Relaxed structures: Fm-3m NaF(100) on Pm-3m BaZrO3(100)

8 cells of NaF(100) on 5 of BaZrO3(100), with [010] along [012]; the film is strained by +3.2% and +3.2% in the plane and −0.9% along its normal. The learned potential PET-MAD placed the film on the substrate, for up to three pairs of terminations. DFT then relaxed up to 6 Å on each side of the interface, with the rest of the substrate held and the rest of the film rigid, and the same atoms of each slab alone.

The strained slab of Fm-3m NaF(100) alone (64 F and 64 Na atoms), relaxed in r2SCAN+rVV10:
128
Lattice="4.1947 8.3894 0 -8.3894 4.1947 0 0 0 30.24" pbc="T T F"
F -0.473 0.456 7.18
Na -2.575 1.496 7.213
F -4.669 2.554 7.18
Na 0.575 2.553 7.213
Na -6.767 3.602 7.211
F -1.523 3.601 7.181
Na -3.619 4.647 7.214
F 1.625 4.65 7.179
F -5.714 5.699 7.18
Na -0.474 5.696 7.214
F -2.569 6.747 7.181
Na 2.672 6.745 7.213
Na -4.667 7.795 7.214
F 0.577 7.8 7.184
Na -1.524 8.844 7.214
F -3.62 9.893 7.182
Na -0.474 0.456 9.466
F -2.569 1.506 9.471
Na -4.667 2.554 9.465
F 0.577 2.554 9.469
F -6.766 3.604 9.47
Na -1.521 3.599 9.466
Na 1.624 4.65 9.466
F -3.619 4.651 9.471
Na -5.715 5.7 9.466
F -0.471 5.701 9.471
Na -2.57 6.745 9.467
F 2.673 6.749 9.47
F -4.668 7.798 9.471
Na 0.576 7.796 9.468
F -1.522 8.847 9.47
Na -3.62 9.893 9.467
F -0.47 0.458 11.736
Na -2.57 1.504 11.736
F -4.665 2.555 11.736
Na 0.579 2.551 11.737
Na -6.762 3.602 11.736
F -1.518 3.604 11.736
Na -3.617 4.65 11.736
F 1.627 4.652 11.736
F -5.714 5.702 11.736
Na -0.471 5.697 11.736
F -2.57 6.749 11.736
Na 2.675 6.748 11.737
Na -4.666 7.795 11.737
F 0.578 7.799 11.737
Na -1.521 8.846 11.737
F -3.617 9.896 11.737
Na -0.471 0.457 14.003
F -2.569 1.506 14.003
Na -4.666 2.555 14.003
F 0.578 2.555 14.003
F -6.763 3.603 14.003
Na -1.52 3.603 14.003
F -3.617 4.652 14.003
Na 1.626 4.652 14.003
Na -5.715 5.701 14.003
F -0.471 5.701 14.003
Na -2.569 6.749 14.003
F 2.675 6.749 14.003
F -4.666 7.798 14.003
Na 0.578 7.798 14.003
F -1.52 8.847 14.003
Na -3.617 9.895 14.003
F -0.471 0.457 16.255
Na -2.569 1.506 16.255
F -4.666 2.555 16.255
Na 0.578 2.555 16.255
Na -6.763 3.603 16.255
F -1.52 3.603 16.255
Na -3.617 4.652 16.255
F 1.626 4.652 16.255
F -5.715 5.701 16.255
Na -0.471 5.701 16.255
F -2.569 6.749 16.255
Na 2.675 6.749 16.255
Na -4.666 7.798 16.255
F 0.578 7.798 16.255
Na -1.52 8.847 16.255
F -3.617 9.895 16.255
Na -0.471 0.457 18.507
F -2.569 1.506 18.507
Na -4.666 2.555 18.507
F 0.578 2.555 18.507
F -6.763 3.603 18.507
Na -1.52 3.603 18.507
F -3.617 4.652 18.507
Na 1.626 4.652 18.507
Na -5.715 5.701 18.507
F -0.471 5.701 18.507
Na -2.569 6.749 18.507
F 2.675 6.749 18.507
F -4.666 7.798 18.507
Na 0.578 7.798 18.507
F -1.52 8.847 18.507
Na -3.617 9.895 18.507
F -0.466 0.461 20.774
Na -2.562 1.51 20.777
F -4.66 2.559 20.774
Na 0.584 2.558 20.777
Na -6.756 3.607 20.777
F -1.514 3.607 20.774
Na -3.61 4.656 20.777
F 1.632 4.656 20.774
F -5.709 5.705 20.774
Na -0.464 5.704 20.777
F -2.563 6.753 20.774
Na 2.682 6.753 20.777
Na -4.659 7.802 20.777
F 0.583 7.802 20.774
Na -1.513 8.851 20.777
F -3.612 9.899 20.774
Na -0.471 0.456 23.029
Na -4.665 2.553 23.029
Na -1.519 3.602 23.029
Na 1.627 4.651 23.029
Na -5.714 5.699 23.029
Na -2.568 6.748 23.029
Na 0.578 7.797 23.029
Na -3.617 9.894 23.029
F -2.567 1.506 23.061
F 0.579 2.555 23.061
F -6.762 3.603 23.061
F -3.616 4.652 23.061
F -0.47 5.701 23.061
F 2.676 6.749 23.061
F -4.665 7.798 23.061
F -1.519 8.847 23.061

The interface (25 Ba, 64 F, 64 Na, 75 O and 25 Zr atoms), relaxed in r2SCAN+rVV10:
253
Lattice="4.1947 8.3894 0 -8.3894 4.1947 0 0 0 50.4" pbc="T T F"
Zr -2.099 2.093 6.633
O 0.002 2.095 6.606
O -6.289 4.192 6.607
O -2.094 4.192 6.607
Zr -6.294 6.288 6.633
O -4.192 6.289 6.606
Zr -2.099 6.288 6.633
O 0.002 6.289 6.606
Zr 2.096 6.288 6.633
O -6.289 8.387 6.607
O -2.094 8.387 6.607
O 2.101 8.387 6.607
O -4.192 10.484 6.606
Zr -2.099 10.483 6.633
O 0.002 10.484 6.606
Ba -4.197 4.192 8.541
Ba -0.002 4.192 8.541
Ba -4.197 8.387 8.541
Ba -0.002 8.387 8.541
Ba 4.193 8.387 8.541
O -2.095 2.096 8.616
O -6.29 6.29 8.616
O -2.095 6.29 8.616
O 2.1 6.291 8.616
O -2.095 10.485 8.616
Zr -2.1 2.096 10.736
O 0.001 2.095 10.727
O -6.289 4.194 10.728
O -2.094 4.194 10.728
Zr -6.294 6.291 10.736
O -4.193 6.289 10.727
Zr -2.1 6.291 10.736
O 0.001 6.289 10.727
Zr 2.095 6.291 10.736
O -6.289 8.388 10.728
O -2.094 8.388 10.728
O 2.1 8.388 10.728
O -4.193 10.484 10.727
Zr -2.1 10.486 10.736
O 0.001 10.484 10.727
Ba 0 0 12.811
O -2.097 2.097 12.811
Ba -4.195 4.195 12.811
Ba 0 4.195 12.811
O -6.292 6.292 12.811
O -2.097 6.292 12.811
O 2.097 6.292 12.811
Ba -4.195 8.389 12.811
Ba 0 8.389 12.811
O -2.097 10.487 12.811
O -4.195 2.097 14.908
Zr -2.097 2.097 14.908
O 0 2.097 14.908
O -6.292 4.195 14.908
O -2.097 4.195 14.908
O 2.097 4.195 14.908
Zr -6.292 6.292 14.908
O -4.195 6.292 14.908
Zr -2.097 6.292 14.908
O 0 6.292 14.908
Zr 2.097 6.292 14.908
O -2.097 8.389 14.908
O 2.097 8.389 14.908
O -4.195 10.487 14.908
Zr -2.097 10.487 14.908
Ba 0 0 17.006
O -2.097 2.097 17.006
Ba -4.195 4.195 17.006
Ba 0 4.195 17.006
O -6.292 6.292 17.006
O -2.097 6.292 17.006
O 2.097 6.292 17.006
Ba -4.195 8.389 17.006
Ba 0 8.389 17.006
O -2.097 10.487 17.006
O -4.195 2.097 19.103
Zr -2.097 2.097 19.103
O 0 2.097 19.103
O -6.292 4.195 19.103
O -2.097 4.195 19.103
O 2.097 4.195 19.103
Zr -6.292 6.292 19.103
O -4.195 6.292 19.103
Zr -2.097 6.292 19.103
O 0 6.292 19.103
Zr 2.097 6.292 19.103
O -2.097 8.389 19.103
O 2.097 8.389 19.103
O -4.195 10.487 19.103
Zr -2.097 10.487 19.103
Ba 0.004 0.01 21.169
O -2.045 2.115 21.207
Ba -4.204 4.196 21.173
Ba 0.002 4.185 21.164
O -6.334 6.291 21.221
O -2.073 6.262 21.173
O 2.114 6.277 21.195
Ba -4.203 8.38 21.164
Ba 0 8.397 21.159
O -2.134 10.51 21.184
O -4.209 2.12 23.207
O -4.177 6.278 23.208
O 0.006 6.276 23.238
O -2.111 8.381 23.2
O -2.069 4.196 23.33
Zr -2.108 6.284 23.283
Zr 2.098 6.291 23.311
O 2.136 8.399 23.262
O -4.207 10.486 23.328
Zr -2.108 10.489 23.313
Zr -2.099 2.109 23.36
O -6.332 4.185 23.355
O 2.084 4.198 23.372
Zr -6.289 6.279 23.406
O 0.002 2.104 23.517
Ba -0.048 8.407 25.129
Ba 0.011 4.378 25.235
Ba -4.103 8.316 25.201
Ba -4.209 4.128 25.27
Ba 4.056 8.297 25.268
O -2.353 2.066 25.395
O -5.954 6.262 25.409
O -2.011 6.365 25.351
O 2.016 6.43 25.388
O -2.081 10.332 25.363
Na -1.634 6.448 27.692
Na -2.29 9.909 27.69
Na -3.204 2.139 27.755
Na 1.799 7.296 27.773
F -0.268 8.542 27.792
F -5.465 3.584 27.898
F -2.518 4.322 27.857
F 0.489 5.263 27.883
F -3.681 7.713 27.853
F -4.412 10.781 27.887
F -1.213 1.019 27.994
Na -4.785 5.731 27.957
Na -5.775 8.644 28.034
Na -0.502 3.187 28.153
Na -7.518 4.468 28.204
F -6.819 6.615 28.22
F -3.451 2.251 30.124
F -1.473 6.509 30.105
F 1.728 7.46 30.135
Na -0.35 8.563 30.089
F -2.395 9.691 30.111
Na -1.411 1.148 30.249
Na -5.498 3.354 30.185
Na -2.525 4.416 30.155
Na 0.588 5.439 30.191
F -4.57 5.527 30.209
Na -3.498 7.633 30.153
F -5.632 8.653 30.238
Na -4.51 10.694 30.182
F -0.445 3.331 30.312
F -7.646 4.384 30.338
Na -6.679 6.546 30.366
Na -3.496 2.284 32.448
Na -1.432 6.505 32.438
F -0.358 8.583 32.426
Na -2.435 9.653 32.439
F -1.42 1.22 32.492
F -5.567 3.347 32.467
Na -0.399 3.35 32.514
Na -7.686 4.382 32.525
F -2.484 4.408 32.461
Na -4.549 5.467 32.478
F 0.658 5.45 32.469
F -6.656 6.514 32.541
Na 1.726 7.517 32.452
F -3.504 7.575 32.452
Na -5.608 8.621 32.489
F -4.545 10.688 32.471
Na -1.411 1.253 34.743
F -3.509 2.302 34.743
Na -5.606 3.351 34.743
F -0.363 3.351 34.743
F -7.703 4.399 34.743
Na -2.46 4.399 34.743
F -4.557 5.448 34.743
Na 0.686 5.448 34.743
Na -6.655 6.497 34.743
F -1.411 6.497 34.743
Na -3.509 7.545 34.743
F 1.735 7.545 34.743
F -5.606 8.594 34.743
Na -0.363 8.594 34.743
F -2.46 9.643 34.743
Na -4.557 10.691 34.743
F -1.411 1.253 36.995
Na -3.509 2.302 36.995
F -5.606 3.351 36.995
Na -0.363 3.351 36.995
Na -7.703 4.399 36.995
F -2.46 4.399 36.995
Na -4.557 5.448 36.995
F 0.686 5.448 36.995
F -6.655 6.497 36.995
Na -1.411 6.497 36.995
F -3.509 7.545 36.995
Na 1.735 7.545 36.995
Na -5.606 8.594 36.995
F -0.363 8.594 36.995
Na -2.46 9.643 36.995
F -4.557 10.691 36.995
Na -1.411 1.253 39.246
F -3.509 2.302 39.246
Na -5.606 3.351 39.246
F -0.363 3.351 39.246
F -7.703 4.399 39.246
Na -2.46 4.399 39.246
F -4.557 5.448 39.246
Na 0.686 5.448 39.246
Na -6.655 6.497 39.246
F -1.411 6.497 39.246
Na -3.509 7.545 39.246
F 1.735 7.545 39.246
F -5.606 8.594 39.246
Na -0.363 8.594 39.246
F -2.46 9.643 39.246
Na -4.557 10.691 39.246
F -1.406 1.257 41.514
Na -3.502 2.306 41.516
F -5.601 3.355 41.514
Na -0.356 3.354 41.516
Na -7.697 4.403 41.516
F -2.455 4.403 41.514
Na -4.551 5.452 41.516
F 0.692 5.452 41.514
F -6.649 6.501 41.514
Na -1.405 6.5 41.516
F -3.503 7.549 41.514
Na 1.741 7.549 41.516
Na -5.599 8.598 41.516
F -0.357 8.598 41.514
Na -2.453 9.646 41.516
F -4.552 10.695 41.514
Na -1.411 1.252 43.769
F -3.507 2.302 43.8
Na -5.605 3.349 43.769
F -0.361 3.351 43.8
F -7.702 4.399 43.8
Na -2.459 4.398 43.769
F -4.556 5.448 43.8
Na 0.687 5.447 43.769
Na -6.654 6.495 43.769
F -1.41 6.497 43.8
Na -3.508 7.544 43.769
F 1.736 7.545 43.8
F -5.605 8.594 43.8
Na -0.362 8.593 43.769
F -2.459 9.643 43.8
Na -4.557 10.69 43.769
